Relaxed surfaces of SrSiO3 (C2/c)

Miller indices refer to the conventional cell with roughly a = 12.3 Å, b = 7.1 Å, c = 10.8 Å, beta = 111.6°. A slab's termination, or an adsorbate's site, needn't be the most stable one. Unless it was free, the lattice is the bulk crystal's, which may come from another functional.

A (10-1) slab (54 O, 18 Si and 18 Sr atoms), relaxed in r2SCAN+rVV10:
90
Lattice="7.1142 0 0 0 13.0721 0 0 0 30.0756" pbc="T T F"
O 6.216 5.043 7.789
O 4.456 11.579 7.789
Sr 5.506 0.454 8.764
Sr 5.166 6.99 8.764
Si 6.755 4.22 9.01
Si 3.917 10.756 9.01
O 1.299 4.286 9.236
O 2.258 10.822 9.236
O 6.407 2.681 9.35
O 4.264 9.217 9.35
O 3.064 6.331 9.487
O 0.493 12.867 9.487
Si 2.31 5.14 10.222
Si 1.247 11.676 10.222
Sr 1.649 1.905 10.357
O 6.152 5.065 10.364
Sr 1.908 8.441 10.357
O 4.52 11.601 10.364
O 4.201 1.051 10.961
O 6.47 7.588 10.961
O 3.057 4.024 11.097
O 0.5 10.56 11.097
O 1.338 5.958 11.321
O 2.219 12.494 11.321
Si 6.805 6.102 11.475
Si 3.866 12.638 11.475
Sr 5.214 3.166 11.79
Sr 5.458 9.702 11.79
O 0.616 2.339 12.451
O 2.941 8.875 12.451
O 6.445 5.497 12.904
O 4.227 12.033 12.904
Sr 1.823 4.575 13.477
Sr 1.734 11.111 13.477
Si 0.274 1.615 13.833
Si 3.283 8.151 13.833
O 5.736 1.732 14.012
O 4.936 8.268 14.012
O 3.989 3.66 14.137
O 6.682 10.196 14.137
O 0.666 0.12 14.202
O 2.891 6.656 14.202
O 0.917 2.572 15.038
Si 4.719 2.572 15.038
Sr 5.336 5.84 15.038
O 2.64 9.108 15.038
Si 5.953 9.108 15.038
Sr 5.336 12.376 15.038
O 3.989 1.483 15.938
O 0.666 5.023 15.874
O 6.682 8.02 15.938
O 2.891 11.56 15.874
O 5.736 3.411 16.064
O 4.936 9.947 16.064
Si 0.274 3.528 16.243
Si 3.283 10.064 16.243
Sr 1.823 0.568 16.598
Sr 1.734 7.104 16.598
O 4.227 6.182 17.171
O 6.445 12.718 17.171
O 0.616 2.804 17.624
O 2.941 9.34 17.624
Sr 5.214 1.977 18.286
Sr 5.458 8.513 18.286
Si 3.866 5.577 18.601
Si 6.805 12.113 18.601
O 2.219 5.721 18.755
O 1.338 12.257 18.755
O 3.057 1.119 18.979
O 0.5 7.655 18.979
O 4.201 4.092 19.114
O 6.47 10.628 19.114
O 6.152 0.078 19.712
Sr 1.649 3.238 19.719
O 4.52 6.614 19.712
Sr 1.908 9.774 19.719
Si 2.31 0.003 19.854
Si 1.247 6.539 19.854
O 0.493 5.348 20.588
O 3.064 11.884 20.588
O 6.407 2.462 20.726
O 4.264 8.998 20.726
O 1.299 0.857 20.84
O 2.258 7.393 20.84
Si 6.755 0.923 21.066
Si 3.917 7.459 21.066
Sr 5.506 4.689 21.311
Sr 5.166 11.225 21.311
O 6.216 0.1 22.287
O 4.456 6.637 22.287

A (11-1) slab (36 O, 12 Si and 12 Sr atoms), relaxed in r2SCAN+rVV10 with the first 28 atoms held:
60
Lattice="7.0959 0 0 0.0758 10.9292 0 0 0 28.0958" pbc="T T F"
O 3.19 8.294 11.481
O 2.267 4.487 11.597
Si 1.535 8.391 11.673
O 1.189 9.942 11.733
Si 2.963 3.157 12.136
O 6.274 3.109 12.162
O 2.207 1.859 12.661
O 1.148 7.321 12.784
Sr 0.061 0.76 13.074
Sr 3.586 6.264 13.17
O 3.977 3.627 13.378
O 4.728 10.69 13.394
Si 5.633 3.676 13.596
O 6.017 5.219 13.666
O 4.685 8.05 14.43
Si 5.068 9.594 14.5
O 5.974 2.579 14.702
O 6.724 9.642 14.718
Sr 7.115 7.006 14.926
Sr 3.469 1.581 15.022
O 2.457 5.948 15.312
O 1.323 0.482 15.435
O 4.428 10.161 15.934
Si 0.642 10.112 15.96
O 2.416 3.328 16.363
Si 2.07 4.879 16.423
O 1.338 8.783 16.499
O 0.415 4.976 16.614
O 1.012 8.447 7.8
O 1.355 5.749 8.781
Si 1.58 7.332 8.752
O 3.25 7.439 8.973
Sr 7.052 9.998 9.317
Sr 3.586 4.868 9.364
O 5.867 3.727 9.632
O 5 9.204 9.958
Si 4.208 7.855 10.236
O 0.917 7.825 10.257
O 6.026 1.047 10.571
Si 5.621 2.59 10.697
O 4.893 6.491 10.739
O 3.944 2.575 10.916
Sr 0.053 5.476 11.003
Sr 3.708 10.887 11.303
Sr 6.994 2.382 16.793
Sr 3.553 7.793 17.093
O 6.758 10.694 17.18
O 5.808 6.778 17.357
Si 5.08 10.68 17.399
O 4.6 1.293 17.525
O 2.689 5.444 17.838
Si 6.493 5.415 17.86
O 5.701 4.065 18.137
O 4.834 9.542 18.464
Sr 7.115 8.402 18.732
Sr 3.65 3.271 18.778
O 0.355 5.831 19.123
Si 2.025 5.937 19.344
O 2.251 7.52 19.315
O 2.594 4.822 20.296

A (110) slab (72 O, 24 Si and 24 Sr atoms), relaxed in r2SCAN+rVV10:
120
Lattice="10.8681 0 0 4.5101 13.4561 0 0 0 27.4773" pbc="T T F"
O 3.623 7.575 7.835
O 1.397 0.298 7.9
Sr 3.379 9.962 7.855
O 6.337 6.674 8.324
O 8.663 13.393 8.456
Si 2.719 0.609 8.693
Si 4.984 7.411 8.657
Sr 5.751 1.76 8.849
O 7.587 3.532 8.824
Sr 8.02 8.482 8.834
O 9.779 10.244 8.797
O 3.104 2.236 8.917
O 5.465 9.039 8.852
O 12.481 9.544 9.236
O 10.285 2.707 9.482
Sr 10.655 0.252 9.717
Si 8.728 2.868 9.706
Sr 12.791 6.742 9.745
Si 10.936 9.602 9.657
O 4.409 11.155 9.831
O 8.165 1.27 9.917
O 10.476 8 9.882
Si 3.267 3.239 10.219
O 2.338 4.517 10.165
O 4.515 6.902 10.177
Si 5.518 10.052 10.189
O 2.302 0.112 10.287
O 4.859 3.392 10.458
Sr 6.578 5.178 10.525
O 7.072 10.235 10.474
Sr 8.842 11.994 10.554
O 8.259 7.051 10.862
O 6.009 0.284 10.959
O 8.596 3.624 11.205
Si 9.813 7.204 11.211
O 10.922 10.305 11.165
Si 7.566 0.484 11.257
O 10.851 6.051 11.524
O 4.911 9.175 11.463
O 2.722 2.375 11.55
O 13.112 12.783 11.595
Sr 11.269 3.653 11.718
Si 4.365 7.6 11.684
Si 2.164 0.826 11.77
Sr 13.488 10.436 11.81
O 2.79 7.736 11.946
O 0.593 0.949 12.068
O 7.655 1.552 12.531
O 9.899 8.272 12.48
O 5.411 6.89 12.634
O 3.204 0.104 12.732
Si 8.137 3.146 12.724
Si 10.394 9.849 12.686
Sr 5.032 2.014 12.842
Sr 7.254 8.766 12.823
O 9.092 10.692 13.015
O 6.819 3.971 13.055
O 9.448 3.074 13.625
O 11.698 9.805 13.599
Sr 11.993 7.072 13.724
Sr 9.743 0.45 13.753
O 12.289 4.448 13.852
O 14.549 11.173 13.878
O 4.049 3.552 14.423
O 6.287 10.287 14.463
Sr 5.836 5.509 14.636
O 7.664 7.419 14.745
Sr 8.125 12.212 14.655
O 5.458 0.633 14.843
Si 2.731 4.377 14.753
Si 4.984 11.129 14.791
O 3.214 5.971 14.946
O 5.48 12.707 14.997
O 10.275 6.574 15.409
O 12.588 13.242 15.531
Si 8.704 6.697 15.707
Sr 12.758 10.542 15.667
Sr 10.467 3.869 15.759
Si 11.014 13.379 15.793
O 8.146 5.147 15.927
O 13.135 8.196 15.882
O 10.886 1.472 15.954
O 10.467 11.803 16.015
Si 3.303 7.038 16.22
Si 1.055 0.318 16.266
O 2.272 3.898 16.272
O 4.456 10.673 16.312
O 4.859 7.239 16.518
O 2.61 0.472 16.615
Sr 6.536 8.984 16.924
Sr 4.29 2.345 16.952
O 6.009 4.13 17.02
O 8.306 10.744 17.003
O 8.567 7.411 17.19
O 6.353 0.62 17.3
O 8.53 3.005 17.312
Si 7.601 4.284 17.259
Si 9.861 10.926 17.288
O 2.703 6.253 17.56
O 10.969 9.824 17.646
O 4.902 12.978 17.595
Sr 8.946 0.781 17.732
Si 2.14 4.655 17.772
Sr 11.082 7.271 17.76
Si 4.442 11.377 17.82
O 11.451 4.815 17.995
O 13.765 11.434 18.241
O 7.764 5.286 18.56
Sr 5.117 5.763 18.629
O 9.914 11.94 18.626
Sr 7.359 12.497 18.643
O 3.282 3.991 18.653
O 5.599 10.735 18.68
Si 5.884 0.111 18.821
Si 8.149 6.914 18.784
O 6.715 7.586 19.021
O 4.531 0.848 19.153
O 9.471 7.225 19.577
Sr 12 11.016 19.622
O 11.755 13.404 19.643

A (100) slab (36 O, 12 Si and 12 Sr atoms), relaxed in r2SCAN+rVV10:
60
Lattice="7.1142 0 0 0 10.8681 0 0 0 26.8217" pbc="T T F"
Sr 2.07 2.027 7.875
O 4.217 3.087 8.06
O 2.607 8.774 8.058
Si 3.885 4.237 9.132
O 4.204 5.775 9.147
Si 3.278 9.682 9.139
O 2.999 0.42 9.176
O 2.188 4.131 9.238
O 4.933 9.599 9.331
Sr 1.833 6.916 9.522
Sr 5.336 1.315 9.797
O 0.466 2.325 9.792
O 6.819 7.818 10.209
Si 1.16 3.619 10.454
O 4.464 3.605 10.58
Si 5.951 9.09 10.552
O 2.661 9.158 10.614
O 0.414 4.89 11.021
O 6.617 10.45 11.095
Sr 5.414 6.035 11.41
Sr 1.703 0.455 11.634
O 2.138 3.061 11.684
O 4.925 8.609 11.801
Si 3.782 3.037 11.987
O 2.905 6.947 11.967
Si 3.279 8.5 12.006
O 4.187 1.493 12.074
O 4.083 4.109 13.116
O 2.888 9.526 13.165
Sr 1.738 5.273 13.337
Sr 5.295 10.622 13.485
O 0.526 0.918 13.705
O 6.445 6.37 13.656
O 0.63 3.534 14.748
Si 0.225 1.99 14.834
Si 6.836 7.395 14.815
O 6.462 8.948 14.854
O 1.368 7.286 15.021
O 5.695 1.966 15.138
Sr 5.261 4.571 15.187
Sr 1.857 9.86 15.412
O 3.06 5.445 15.726
O 3.971 0.137 15.801
O 0.907 1.422 16.241
O 6.218 6.737 16.208
Si 2.393 6.805 16.27
Si 4.718 1.408 16.367
O 3.262 8.078 16.613
O 4.023 2.702 17.03
Sr 1.778 3.712 17.025
Sr 5.39 8.979 17.3
O 1.376 6.296 17.49
O 5.745 0.896 17.584
O 6.556 4.607 17.646
Si 0.328 0.79 17.69
Si 6.835 6.213 17.683
O 0.647 10.121 17.674
O 0.66 1.94 18.761
O 6.165 7.121 18.763
Sr 5.627 3 18.947

A (001) slab (72 O, 24 Si and 24 Sr atoms), relaxed in r2SCAN+rVV10:
120
Lattice="7.0959 0 0 0.0367 12.3116 0 0 0 35.6362" pbc="T T F"
Sr 3.397 4.11 8.107
Sr 5.927 0.105 8.613
Sr 5.984 7.958 8.569
O 4.612 2.102 8.778
O 1.298 4.149 8.759
O 1.066 0.208 8.939
O 4.52 6.106 8.924
O 1.128 7.95 8.85
O 5.243 10.18 8.913
O 3.334 8.842 10.127
O 3.342 11.555 10.106
Si 0.59 4.12 10.167
Si 1.676 8.655 10.154
O 1.085 10.212 10.248
Si 4.266 10.194 10.196
Si 1.684 11.766 10.201
Si 5.06 2.563 10.254
O 6.682 2.795 10.26
O 6.642 5.426 10.284
O 4.345 4.047 10.444
Si 5.006 5.57 10.359
O 4.769 1.698 11.545
O 1.39 4.11 11.56
O 1.312 8.04 11.602
O 4.977 10.198 11.631
O 1.317 0.033 11.676
O 4.698 6.276 11.744
Sr 0.113 1.97 12.713
Sr 0.185 6.166 12.729
Sr 0.116 10.174 12.719
Sr 3.485 4.044 12.849
Sr 3.635 8.19 12.787
Sr 3.728 12.24 12.773
O 6.051 3.911 13.795
O 2.548 10.096 13.844
O 2.519 2.099 13.877
O 6.124 8.284 13.872
O 5.912 12.252 13.898
O 2.296 6.093 13.963
Si 5.744 4.534 15.231
O 6.388 6.076 15.243
O 0.523 1.256 15.312
Si 2.174 1.468 15.297
O 4.088 4.77 15.3
Si 3.082 6.103 15.347
O 4.104 7.42 15.292
Si 5.764 7.624 15.274
Si 2.205 10.701 15.277
O 0.553 10.917 15.305
O 2.851 12.24 15.295
Si 6.636 12.245 15.315
O 6.136 3.891 16.635
O 2.566 2.106 16.7
O 6.144 8.229 16.696
O 2.594 10.045 16.673
O 5.919 12.245 16.74
O 2.405 6.103 16.79
Sr 0.122 2.046 17.819
Sr 3.708 3.957 17.817
Sr 0.154 6.074 17.805
Sr 3.712 8.209 17.831
Sr 0.155 10.106 17.805
Sr 3.713 12.241 17.831
O 1.462 12.211 18.846
O 1.264 3.897 18.936
O 5.044 6.069 18.896
O 4.818 10.085 18.94
O 4.79 2.112 19.001
O 1.273 8.269 18.964
O 6.839 1.233 20.336
Si 1.656 4.535 20.339
O 3.308 4.746 20.324
O 1.016 6.074 20.341
Si 4.327 6.069 20.321
O 3.314 7.397 20.331
O 6.859 10.895 20.344
Si 0.785 12.212 20.289
Si 5.182 1.469 20.405
Si 1.662 7.614 20.359
Si 5.199 10.69 20.362
O 4.575 12.239 20.394
O 5.051 6.062 21.738
O 1.571 12.221 21.674
O 4.875 2.092 21.841
O 1.312 3.904 21.759
O 1.319 8.219 21.792
O 4.839 10.031 21.764
Sr 0.345 1.959 22.787
Sr 0.232 10.125 22.849
Sr 3.717 4.032 22.923
Sr 0.139 6.074 22.864
Sr 3.751 8.14 22.917
Sr 3.682 12.149 22.907
O 6.265 12.038 23.893
O 2.513 5.97 23.96
O 5.986 8.117 24.005
O 2.555 10.274 24.034
O 2.44 1.893 24.076
O 6.157 4.305 24.092
O 6.582 1.956 25.192
Si 5.92 0.433 25.277
O 4.284 0.577 25.352
O 4.244 3.208 25.376
Si 5.866 3.44 25.383
Si 2.183 6.548 25.435
O 2.782 8.103 25.388
Si 6.697 8.121 25.441
Si 3.24 1.883 25.469
O 0.525 6.76 25.53
O 0.533 9.473 25.509
Si 2.191 9.659 25.482
O 2.764 5.795 26.697
O 5.72 8.134 26.723
O 6.442 12.208 26.712
O 2.739 10.365 26.786
O 2.532 1.854 26.878
O 6.314 3.901 26.858
Sr 4.999 5.898 27.023
Sr 4.979 10.356 27.067
Sr 0.434 1.893 27.529

A (10-1) slab (90 O, 30 Si and 30 Sr atoms), relaxed in r2SCAN+rVV10 with the first 54 atoms held:
150
Lattice="7.1142 0 0 0 13.0721 0 0 0 39.5716" pbc="T T F"
O 4.015 1.465 15.915
O 0.673 5.021 15.876
O 6.657 8.001 15.915
O 2.884 11.557 15.876
O 5.761 3.398 16.073
O 4.91 9.934 16.073
Si 0.302 3.521 16.255
Si 3.255 10.057 16.255
Sr 1.839 0.582 16.582
Sr 1.718 7.118 16.582
O 4.213 6.245 17.196
O 6.458 12.781 17.196
O 0.656 2.791 17.628
O 2.901 9.327 17.628
Sr 5.276 1.918 18.242
Sr 5.396 8.454 18.242
Si 3.859 5.515 18.569
Si 6.813 12.051 18.569
O 2.204 5.638 18.751
O 1.353 12.174 18.751
O 3.1 1.035 18.909
O 4.231 4.015 18.948
O 0.457 7.571 18.909
O 6.441 10.551 18.948
Sr 1.779 3.197 19.786
Si 1.189 6.465 19.786
O 4.498 6.465 19.786
Sr 1.779 9.733 19.786
Si 2.368 13.001 19.786
O 6.173 13.001 19.786
O 6.441 2.378 20.624
O 4.231 8.914 20.624
O 0.457 5.358 20.663
O 3.1 11.894 20.663
O 1.353 0.755 20.821
O 2.204 7.291 20.821
Si 6.813 0.878 21.003
Si 3.859 7.414 21.003
Sr 5.396 4.475 21.33
Sr 5.276 11.011 21.33
O 2.901 3.602 21.944
O 0.656 10.138 21.944
O 6.458 0.148 22.376
O 4.213 6.684 22.376
Sr 1.718 5.811 22.99
Sr 1.839 12.347 22.99
Si 3.255 2.872 23.317
Si 0.302 9.408 23.317
O 4.91 2.995 23.499
O 5.761 9.531 23.499
O 2.884 1.372 23.696
O 6.657 4.928 23.657
O 0.673 7.908 23.696
O 4.015 11.464 23.657
O 6.222 5.044 7.792
O 4.449 11.58 7.792
Sr 5.505 0.452 8.769
Sr 5.167 6.988 8.769
Si 6.758 4.219 9.013
Si 3.914 10.756 9.013
O 1.302 4.283 9.241
O 2.256 10.819 9.241
O 6.407 2.681 9.352
O 4.264 9.217 9.352
O 3.064 6.33 9.49
O 0.493 12.866 9.49
Si 2.312 5.139 10.227
Si 1.245 11.675 10.227
Sr 1.658 1.903 10.354
O 6.153 5.065 10.367
Sr 1.899 8.439 10.354
O 4.518 11.601 10.367
O 4.199 1.051 10.963
O 6.473 7.587 10.963
O 3.062 4.025 11.102
O 0.495 10.561 11.102
O 1.339 5.956 11.325
O 2.218 12.493 11.325
Si 6.806 6.101 11.479
Si 3.865 12.637 11.479
Sr 5.22 3.164 11.788
Sr 5.452 9.7 11.788
O 0.632 2.34 12.447
O 2.926 8.876 12.447
O 6.444 5.499 12.909
O 4.227 12.035 12.909
Sr 1.83 4.572 13.48
Sr 1.727 11.108 13.48
Si 0.287 1.618 13.829
Si 3.27 8.154 13.829
O 5.75 1.743 13.999
O 4.921 8.279 13.999
O 0.669 0.12 14.203
O 4.004 3.671 14.153
O 2.888 6.656 14.203
O 6.668 10.207 14.153
O 0.935 2.573 15.032
Si 4.741 2.574 15.037
Sr 5.338 5.836 15.043
O 2.622 9.109 15.032
Si 5.93 9.11 15.037
Sr 5.334 12.372 15.043
Sr 5.334 0.557 24.528
O 2.622 3.82 24.539
Si 5.93 3.819 24.535
Sr 5.338 7.093 24.528
O 0.935 10.356 24.539
Si 4.741 10.355 24.535
O 6.668 2.722 25.419
O 2.888 6.273 25.368
O 4.004 9.258 25.419
O 0.669 12.809 25.368
O 4.921 4.65 25.573
O 5.75 11.186 25.573
Si 3.27 4.775 25.743
Si 0.287 11.311 25.743
Sr 1.727 1.821 26.092
Sr 1.83 8.357 26.092
O 4.227 0.894 26.662
O 6.444 7.43 26.662
O 2.926 4.053 27.125
O 0.632 10.59 27.125
Sr 5.452 3.229 27.784
Sr 5.22 9.765 27.784
Si 3.865 0.292 28.092
Si 6.806 6.828 28.092
O 2.218 0.437 28.247
O 1.339 6.973 28.247
O 0.495 2.368 28.469
O 3.062 8.905 28.469
O 6.473 5.342 28.609
O 4.199 11.878 28.609
O 4.518 1.328 29.204
Sr 1.899 4.49 29.217
O 6.153 7.864 29.204
Sr 1.658 11.026 29.217
Si 1.245 1.254 29.345
Si 2.312 7.79 29.345
O 0.493 0.063 30.081
O 3.064 6.599 30.081
O 4.264 3.712 30.22
O 6.407 10.249 30.22
O 2.256 2.11 30.33
O 1.302 8.646 30.33
Si 3.914 2.174 30.558
Si 6.758 8.71 30.558
Sr 5.167 5.941 30.803
Sr 5.505 12.477 30.803
O 4.449 1.349 31.779
O 6.222 7.885 31.779
